Relaxed surfaces of ScTi3SbSn7O16 (P21)

Miller indices refer to the conventional cell with roughly a = 8.4 Å, b = 8.7 Å, c = 12.0 Å, beta = 90.1°. A slab's termination, or an adsorbate's site, needn't be the most stable one. Unless it was free, the lattice is the bulk crystal's, which may come from another functional.

A (100) slab (64 O, 4 Sb, 4 Sc, 28 Sn and 12 Ti atoms), relaxed in r2SCAN:
112
Lattice="8.5895 0 0 0 11.9925 0 0 0 33.417" pbc="T T F"
Sn 4.932 3.002 7.626
Sn 4.725 9 7.676
O 5.64 1.431 8.793
O 5.509 7.509 8.844
O 5.634 4.5 8.885
O 5.499 10.479 8.936
O 3.516 3.071 9.255
Sn 6.914 6.055 9.302
Sn 6.932 11.93 9.327
O 3.423 8.965 9.417
O 3.272 5.984 9.696
O 3.146 11.82 9.899
Ti 4.195 4.454 10.308
Sc 4.242 1.493 10.352
Ti 4.184 7.419 10.383
Ti 4.174 10.384 10.391
O 5.511 6.038 11.062
O 5.592 11.929 11.152
O 5.187 3.088 11.387
O 5.129 8.944 11.421
Sn 7.307 3.028 11.602
Sn 1.434 5.947 11.55
Sn 7.252 8.874 11.645
Sb 1.65 11.941 11.695
O 2.885 4.442 11.762
O 2.912 7.43 11.826
O 2.903 1.443 11.978
O 2.976 10.477 12.041
O 7.286 1.433 13.025
O 7.214 10.481 13.027
O 7.269 4.446 13.123
O 7.208 7.457 13.18
Sb 5.952 11.977 13.177
Sn 3.042 3.058 13.324
Sn 5.784 5.924 13.283
Sn 3.045 8.816 13.383
O 0.903 8.815 13.545
O 0.894 2.966 13.582
O 1.141 0.043 13.694
O 1.047 5.91 13.732
Ti 0.125 1.502 14.614
Ti 0.047 4.485 14.555
Ti 0.045 7.456 14.58
Sc 0.094 10.439 14.594
O 7.57 0.071 15.348
O 7.586 5.901 15.389
O 7.821 2.946 15.562
O 7.788 8.831 15.636
Sn 2.934 5.932 15.862
Sn 2.988 11.914 15.908
O 1.47 1.436 15.969
Sn 5.669 2.974 15.968
O 1.436 4.46 15.975
O 1.464 7.423 15.958
Sn 5.658 8.915 15.976
O 1.567 10.427 16.024
O 5.862 1.468 17.393
Sn 1.363 2.98 17.441
O 5.73 7.435 17.442
Sn 1.374 8.921 17.449
O 5.765 10.46 17.448
O 5.759 4.472 17.459
Sn 7.282 11.974 17.509
Sn 7.229 5.963 17.555
O 3.493 3.064 17.781
O 3.526 8.949 17.855
O 3.292 5.995 18.028
O 3.275 11.825 18.069
Sc 4.389 1.457 18.823
Ti 4.339 4.44 18.837
Ti 4.419 10.393 18.803
Ti 4.342 7.411 18.862
O 5.342 5.985 19.685
O 5.436 11.852 19.723
O 5.189 8.929 19.835
O 5.197 3.08 19.872
Sn 7.34 3.079 20.034
Sn 1.49 5.971 20.134
Sn 7.337 8.837 20.093
O 2.914 4.438 20.237
Sb 1.657 11.911 20.24
O 2.975 7.449 20.294
O 2.92 1.415 20.39
O 2.992 10.462 20.392
O 7.271 1.419 21.376
O 7.198 10.452 21.439
O 7.207 4.465 21.591
O 7.18 7.453 21.655
Sb 5.944 11.946 21.722
Sn 2.957 3.021 21.772
Sn 3.012 8.867 21.815
Sn 5.729 5.948 21.867
O 0.834 2.951 21.996
O 0.892 8.808 22.03
O 1.297 11.959 22.265
O 1.217 5.857 22.355
Ti 8.468 1.511 23.026
Ti 8.479 4.477 23.034
Ti 8.49 7.442 23.109
Sc 8.537 10.402 23.065
O 7.441 0.075 23.518
O 7.567 5.911 23.721
O 7.718 2.93 24
Sn 2.619 5.84 24.115
Sn 2.638 11.958 24.09
O 7.811 8.824 24.162
O 1.204 1.417 24.481
O 1.339 7.396 24.532
O 1.214 4.387 24.573
O 1.345 10.465 24.624
Sn 0.43 2.896 25.741
Sn 0.637 8.893 25.791

A (110) slab (64 O, 4 Sb, 4 Sc, 28 Sn and 12 Ti atoms), relaxed in r2SCAN with the first 32 atoms held:
112
Lattice="11.9925 0 0 -0.0324 12.1025 0 0 0 26.9472" pbc="T T F"
Sn 5.959 4.533 11.568
Sn 11.971 4.46 11.587
Sn 8.866 10.447 11.594
Sn 3.024 10.456 11.57
O 8.927 7.615 11.749
O 5.982 7.36 11.755
O 3.076 7.622 11.793
O 11.865 7.345 11.877
O 1.443 1.373 12.419
O 4.453 1.417 12.411
O 7.435 1.386 12.42
O 10.435 1.36 12.535
Sn 5.936 0.273 13.373
Sn 11.916 0.254 13.446
Sn 2.974 2.505 13.394
Sn 8.93 2.515 13.391
Sn 2.997 6.298 13.51
Sn 8.839 6.322 13.501
Sb 11.92 8.408 13.577
Sn 5.902 8.609 13.57
O 1.381 7.358 14.438
O 10.447 7.391 14.39
O 4.426 7.442 14.509
O 7.417 7.5 14.504
O 3.055 1.232 15.145
O 8.955 1.268 15.215
O 5.985 1.514 15.18
O 11.826 1.536 15.197
Sn 5.961 4.308 15.333
Sn 2.933 10.538 15.377
Sn 8.889 10.535 15.387
Sb 11.935 4.3 15.534
Sn 3.028 0.048 7.925
Sn 8.844 0.11 7.9
Sn 5.913 2.81 7.926
Sb -0.005 2.637 8.053
O 10.491 1.41 8.307
O 1.439 1.366 8.355
O 4.438 1.441 8.418
O 7.425 1.491 8.415
Sn 5.957 10.026 9.124
Sn 2.973 4.906 9.156
O 3.047 7.119 9.183
O 8.946 7.271 9.233
O 5.967 7.778 9.2
O 11.811 7.939 9.24
Sn 8.94 4.583 9.312
Sb 11.9 10.025 9.357
O 2.967 0.063 10.139
O 8.83 0.05 10.101
O 0.027 2.75 10.088
O 5.907 2.786 10.158
O 4.377 9.481 10.342
O 1.401 5.364 10.432
O 4.513 5.459 10.439
O 7.419 5.462 10.397
Sc 1.455 7.439 10.448
Ti 10.327 7.41 10.39
Ti 4.437 7.463 10.387
Ti 7.409 7.471 10.382
O 7.483 9.476 10.411
O 0.071 0.063 10.495
O 5.925 0.209 10.528
Ti 7.387 1.4 10.484
Sc 10.407 1.358 10.525
Ti 4.437 1.479 10.471
O 2.938 2.608 10.549
O 8.841 2.741 10.548
O 10.488 5.459 10.455
O 1.451 9.596 10.483
Ti 1.48 1.302 10.551
O 10.429 9.558 10.569
O 8.785 6.09 16.343
O 2.929 6.205 16.278
O 0.046 8.636 16.273
O 4.504 3.402 16.443
Ti 4.4 7.369 16.449
O 5.89 8.634 16.356
Ti 4.478 1.388 16.536
O 7.408 3.402 16.502
O 1.393 3.487 16.534
Sc 10.38 7.418 16.495
Ti 1.438 7.457 16.5
Ti 7.36 7.461 16.467
O 1.459 11.357 16.545
O 10.35 11.449 16.513
O 4.369 11.484 16.536
O 7.448 11.488 16.492
Sc 1.456 1.325 16.556
Ti 10.417 1.314 16.629
Ti 7.489 1.406 16.558
O 10.504 3.464 16.576
O 5.879 6.05 16.746
O 11.971 5.962 16.769
O 2.931 8.762 16.752
O 8.809 8.796 16.803
O 5.976 1.083 17.717
O 8.934 1.658 17.721
Sn 8.871 4.268 17.67
O 11.831 1.002 17.808
O 3.082 1.762 17.756
Sn 3.033 3.931 17.802
Sn 11.894 10.888 17.816
Sn 5.929 10.951 17.796
O 1.419 7.413 18.448
O 4.395 7.395 18.471
O 7.384 7.376 18.481
O 10.419 7.388 18.58
Sn 5.883 6.04 18.979
Sn 11.925 6.062 19.037
Sn 8.876 8.715 19.035
Sn 2.941 8.769 18.968

A (010) slab (64 O, 4 Sb, 4 Sc, 28 Sn and 12 Ti atoms), relaxed in r2SCAN with the first 64 atoms held:
112
Lattice="8.526 0 0 0.0455 11.9924 0 0 0 33.6272" pbc="T T F"
Sn 0.912 6.022 11.745
Sb 0.753 0.004 11.892
O 4.992 10.48 11.866
O 0.619 1.479 13.187
O 0.788 4.508 13.19
Sn 5.146 5.981 13.227
O 0.762 7.499 13.234
O 0.664 10.544 13.244
Sn 7.767 3.092 13.32
Sn 7.778 8.934 13.343
Sn 5.13 11.962 13.293
O 2.989 6.039 13.62
O 2.984 11.879 13.616
O 3.202 3.107 13.796
O 3.149 9.008 13.819
Ti 2.152 4.489 14.635
Ti 2.136 7.453 14.64
Sc 2.15 1.51 14.685
Ti 2.223 10.434 14.684
O 1.079 3.137 15.489
O 1.137 8.987 15.462
O 1.302 6.042 15.648
O 1.248 11.925 15.744
Sn 5.007 3.012 15.944
Sn 7.659 5.97 16.039
O 3.555 7.494 16.032
Sn 5.024 8.968 15.953
O 3.528 4.512 16.061
O 3.541 10.503 16.069
O 3.58 1.512 16.16
Sb 7.819 11.988 16.187
O 7.908 1.449 17.539
O 7.809 4.493 17.529
Sn 3.426 6.011 17.522
O 7.784 7.484 17.484
O 7.953 10.514 17.482
Sn 3.441 0.031 17.588
Sn 0.793 3.059 17.637
Sn 0.805 8.9 17.614
O 5.588 0.113 17.911
O 5.582 5.954 17.915
O 5.422 2.985 18.114
O 5.37 8.885 18.091
Ti 6.435 4.539 18.935
Ti 6.42 7.504 18.93
Ti 6.349 1.558 18.978
Sc 6.422 10.483 18.98
O 7.434 3.005 19.757
O 7.492 8.855 19.783
O 7.27 5.95 19.942
O 7.323 0.068 20.038
Sn 3.547 3.025 20.248
Sn 3.565 8.981 20.239
O 5.017 4.499 20.327
Sn 0.912 6.022 20.334
O 5.031 1.489 20.364
O 5.044 7.481 20.356
Sb 0.753 0.004 20.482
O 4.992 10.48 20.455
O 0.619 1.479 21.777
O 0.788 4.508 21.779
Sn 5.146 5.981 21.817
Sn 7.767 3.092 21.909
Sn 5.13 11.962 21.882
Sn 6.851 5.991 7.584
Sb 7.085 0.085 7.797
O 7.837 10.533 8.743
O 7.612 4.49 8.788
O 7.639 7.469 8.778
O 7.88 1.484 8.892
O 5.691 0.152 9.204
O 5.548 5.995 9.312
Sn 0.515 8.862 9.31
Sn 0.529 3.157 9.359
O 5.416 2.993 9.641
O 5.341 8.919 9.614
Ti 6.3 4.596 10.341
Ti 6.235 7.553 10.28
Ti 6.276 1.637 10.39
Sc 6.351 10.498 10.388
O 7.589 3.022 11.046
O 7.629 8.893 11.026
O 7.276 5.901 11.337
O 7.341 0.051 11.431
Sn 3.504 3.009 11.668
O 4.967 4.5 11.739
Sn 3.541 9.001 11.656
O 5.019 1.495 11.788
O 5.034 7.506 11.801
O 0.761 7.49 21.748
O 0.685 10.535 21.778
Sn 7.829 8.938 22.017
O 3.021 6.06 22.137
O 2.987 11.89 22.139
O 3.384 8.929 22.447
O 3.358 3.064 22.46
Ti 2.105 7.457 23.187
Sc 2.075 1.484 23.296
Ti 2.02 4.461 23.276
Ti 2.116 10.474 23.302
O 1.14 8.982 23.79
O 1.071 3.12 23.928
Sn 4.786 3.027 24.244
O 1.351 6.027 24.216
Sn 4.838 8.886 24.157
O 1.432 11.838 24.368
O 3.566 10.447 24.62
O 3.434 4.519 24.713
O 3.421 7.494 24.692
O 3.525 1.489 24.799
Sn 2.669 6.007 25.927
Sn 2.888 11.918 25.959

A (012) slab (96 O, 6 Sb, 6 Sc, 42 Sn and 18 Ti atoms), relaxed in r2SCAN with the first 56 atoms held:
168
Lattice="8.526 0 0 0.0455 20.9507 0 0 0 28.8754" pbc="T T F"
O 1.034 2.657 12.367
O 7.764 5.106 12.423
O 0.717 10.349 12.416
O 7.907 15.557 12.376
O 0.619 20.772 12.409
O 1.092 13.027 12.471
O 7.224 7.919 12.609
O 7.323 18.538 12.571
Sn 4.961 2.958 12.73
Sn 0.867 8.282 12.775
Sn 4.979 13.418 12.768
Sb 0.753 18.866 12.877
Sc 2.104 1.066 13.241
Ti 6.39 6.286 13.19
Ti 2.091 11.475 13.259
Sc 6.376 16.767 13.258
Sn 0.748 4.374 13.661
Sn 5.1 9.474 13.657
Sn 5.085 19.994 13.707
O 2.944 9.829 13.835
Sn 0.759 14.742 13.774
O 5.377 4.722 13.994
O 4.971 7.404 14.02
O 3.509 12.64 14.022
O 2.938 20.212 13.96
O 3.534 2.278 14.084
O 5.324 15.124 14.06
O 4.946 17.976 14.105
O 0.742 8.6 14.843
O 0.618 19.143 14.842
O 7.862 3.372 14.925
O 7.389 6.081 14.918
O 7.738 13.825 14.861
O 1.256 11.493 14.992
O 1.157 1.032 15.14
O 7.447 16.495 15.053
Sn 3.502 6.495 15.183
Sn 3.519 16.94 15.211
Sb 7.728 1.431 15.342
Sn 7.614 11.773 15.276
Ti 6.303 4.615 15.659
Ti 2.106 9.774 15.687
Ti 6.374 15.021 15.673
Ti 2.177 20.26 15.756
Sn 3.396 2.6 16.115
Sn 7.721 7.896 16.079
Sn 3.38 13.013 16.091
O 5.542 2.912 16.233
Sn 7.733 18.302 16.219
O 3.156 8.295 16.339
O 5.537 13.302 16.363
O 3.104 18.734 16.431
O 3.45 0.485 16.492
O 4.985 5.711 16.509
O 3.482 10.956 16.484
O 4.998 16.177 16.508
O 1.23 3.163 7.312
O 0.946 13.513 7.353
O 7.452 8.247 7.459
O 7.289 18.966 7.492
O 0.744 5.883 7.728
Sn 4.877 17.347 7.705
Sn 1.127 1.177 7.78
O 0.686 16.369 7.8
O 7.531 0.875 7.925
Sn 6.256 6.579 7.906
O 7.492 11.42 7.934
Sb 0.899 11.693 7.907
Sn 4.984 2.424 8.289
Ti 1.807 4.551 8.302
Sc 1.897 14.978 8.254
Sc 6.523 9.788 8.419
Sn 0.568 18.273 8.396
Ti 6.679 20.388 8.424
Sn 0.663 7.726 8.589
O 3.449 5.33 8.773
O 4.956 0.414 8.852
Sn 5.123 12.929 8.873
O 3.715 16.11 8.865
O 3.154 2.626 9.125
O 4.873 10.924 9.053
O 3.099 13.236 9.138
O 5.342 8.088 9.17
O 5.28 18.638 9.225
O 7.58 6.691 9.77
O 0.936 1.474 9.907
O 0.868 12.021 9.921
O 1.144 4.341 10.088
O 7.925 17.411 10.088
O 7.412 20.056 10.11
O 7.446 9.447 10.193
O 1.225 14.903 10.233
Sn 3.566 20.453 10.202
Sn 3.462 9.896 10.268
Sn 7.582 4.631 10.392
Sb 7.819 15.453 10.385
Ti 2.235 2.685 10.725
Sn 3.382 5.919 10.774
Ti 6.282 7.993 10.795
Ti 2.231 13.212 10.815
Ti 6.331 18.54 10.793
Sn 3.47 16.495 10.967
Sn 7.86 1.003 11.14
Sn 7.85 11.323 11.204
O 5.583 16.823 11.336
O 3.238 1.218 11.52
O 5.537 6.284 11.464
O 3.509 3.965 11.574
O 4.966 9.165 11.586
O 3.162 11.69 11.551
O 3.551 14.444 11.589
O 5.021 19.677 11.621
O 0.655 6.778 17.186
O 7.878 1.612 17.308
O 1.043 9.787 17.253
O 0.722 17.3 17.3
O 7.814 12.15 17.36
O 1.045 20.05 17.381
O 7.261 4.628 17.514
O 7.217 14.987 17.525
Sn 4.837 9.84 17.648
Sn 4.819 20.27 17.662
Sb 0.692 4.935 17.856
Sn 0.828 15.289 17.852
Ti 6.409 13.303 18.045
Sc 6.388 2.803 18.122
Sc 1.888 8.151 18.221
Ti 1.958 18.564 18.174
Sn 5.19 6.159 18.573
Sn 0.912 11.52 18.561
Sn 5.15 16.44 18.567
Sn 0.649 0.835 18.807
O 5.216 1.155 18.813
O 3.04 6.333 18.82
O 5.464 11.725 18.81
O 3.033 16.865 18.77
O 5.017 14.395 18.996
O 3.31 19.687 19.002
O 3.368 9.352 19.094
O 5.207 4.108 19.335
O 0.36 8.342 19.515
O 7.456 13.232 19.75
O 0.657 5.339 19.802
O 1.036 18.484 19.781
O 7.4 2.397 19.903
O 7.689 20.702 19.878
O 0.61 15.721 20.034
Sn 3.538 2.973 20.28
Ti 6.056 0.841 20.401
Ti 6.415 11.57 20.388
Sn 3.718 13.372 20.353
Ti 2.29 6.033 20.498
O 8.308 10.89 20.457
Ti 2.38 16.657 20.53
Sn 7.66 18.763 20.521
O 6.054 9.654 20.639
Sn 7.489 14.889 20.944
Sb 7.978 9.011 21.039
O 5.276 20.335 21.024
Sn 6.609 3.909 21.109
Sn 3.628 9.411 21.136
O 3.316 15.273 21.089
Sn 3.176 19.995 21.111
O 3.249 4.755 21.27
O 2.63 7.603 21.31
O 5.245 2.27 21.41
O 5.414 12.521 21.467
O 3.069 17.974 21.504
